Relaxed structures from a DFT study of the aqueous cleavage of the Si-Si bond of SiH(OSiH3)(SiH3)-SiH3 (a cluster model of silicon's native oxide) by OH⁻; 3 further explicit waters

They can include metastable forms and fragments. Learned potentials proposed many of the starting structures.

The reactants' complex (17 H, 5 O and 4 Si atoms, charge -1, singlet), relaxed in B3LYP-D4 in a continuum of water:
26
pbc="F F F"
Si 1.31 1.974 1.252
O 1.067 0.429 0.712
Si 0.102 -0.897 1.018
Si -2.171 -0.288 0.966
Si 0.661 -1.814 3.111
O -1.575 -1.781 -2.476
O -0.584 2.474 -1.885
O 2.35 -0.085 -1.912
O 0.002 0.213 -3.047
H 1.998 1.93 2.565
H 0.005 2.661 1.408
H 2.155 2.673 0.261
H 0.388 -1.884 -0.054
H -2.476 0.577 -0.204
H -2.528 0.456 2.203
H -3.007 -1.516 0.898
H -0.201 -2.995 3.385
H 2.086 -2.239 3.154
H 0.437 -0.806 4.181
H -0.376 1.591 -2.347
H -1.263 2.256 -1.23
H -1.064 -2.345 -1.877
H 2.12 0.076 -0.981
H 1.463 0.022 -2.392
H 0.051 0.327 -4.007
H -0.95 -1.008 -2.702

The products' complex (17 H, 5 O and 4 Si atoms, charge -1, singlet), relaxed in B3LYP-D4 in a continuum of water:
26
pbc="F F F"
Si -3.061 -0.385 -0.019
O -1.584 -0.618 0.651
Si -0.52 -0.036 1.801
Si 0.803 -1.894 2.4
Si 0.21 -1.187 -2.161
O 0.344 1.201 1.282
O 2.815 0.919 0.45
O 2.086 2.267 -1.915
O -0.443 2.662 -0.76
H -3.054 0.809 -0.903
H -3.409 -1.58 -0.823
H -4.084 -0.186 1.039
H -1.388 0.329 2.969
H 1.742 -1.56 3.51
H -0.029 -3.041 2.869
H 1.632 -2.389 1.264
H 0.942 -1.389 -3.439
H -0.695 -0.024 -2.306
H -0.585 -2.405 -1.87
H -0.194 2.09 0.033
H 2.923 -0.013 0.211
H 1.865 0.989 0.789
H 1.165 2.455 -1.624
H -1.122 2.154 -1.228
H 1.185 -0.952 -1.075
H 2.457 1.782 -1.144

An intermediate (17 H, 5 O and 4 Si atoms, charge -1, singlet), relaxed in B3LYP-D4 in a continuum of water:
26
pbc="F F F"
Si 2.22 0.937 -1.897
O 0.701 0.617 -1.399
Si -0.178 0.719 0.266
Si 0.461 2.946 0.683
Si 1.103 -1.059 1.138
O -0.327 -1.713 -2.34
O -2.349 -2.762 -0.674
O -1.22 0.734 1.811
O -2.8 -1.407 1.751
H 2.76 -0.215 -2.671
H 2.266 2.134 -2.781
H 3.14 1.189 -0.753
H -1.441 0.465 -0.472
H 1.482 3.516 -0.244
H 1.003 3.101 2.066
H -0.727 3.849 0.607
H 2.304 -1.427 0.334
H 0.285 -2.3 1.27
H 1.589 -0.749 2.517
H 0.067 -0.852 -2.04
H -1.628 -2.334 -1.185
H -2.451 -2.237 0.15
H -2.23 -0.587 1.819
H -0.736 0.846 2.643
H -3.712 -1.079 1.755
H 0.417 -2.333 -2.355

An intermediate (17 H, 5 O and 4 Si atoms, charge -1, singlet), relaxed in B3LYP-D4 in a continuum of water:
26
pbc="F F F"
Si 2.796 1.193 0.048
O 1.189 1.061 -0.342
Si 0.252 0.733 -1.68
Si -1.633 2.123 -1.538
Si -2.87 -1.237 -0.014
O -0.145 -0.864 -1.709
O -0.278 0.381 2.058
O 1.775 -2.471 -0.343
O 1.2 -1.928 2.351
H 3.138 2.626 0.207
H 3.62 0.599 -1.032
H 3.024 0.481 1.324
H 1.094 0.987 -2.874
H -2.665 1.73 -2.533
H -1.223 3.526 -1.824
H -2.23 2.088 -0.178
H -2.787 -0.586 1.371
H -4.179 -0.582 -0.436
H -3.442 -2.572 0.448
H -1.02 -1.081 -1.204
H 0.157 0.72 1.252
H -1.153 0.073 1.754
H 1.111 -1.947 -0.835
H 1.587 -2.279 0.603
H 0.672 -1.093 2.304
H 2.01 -1.682 2.822
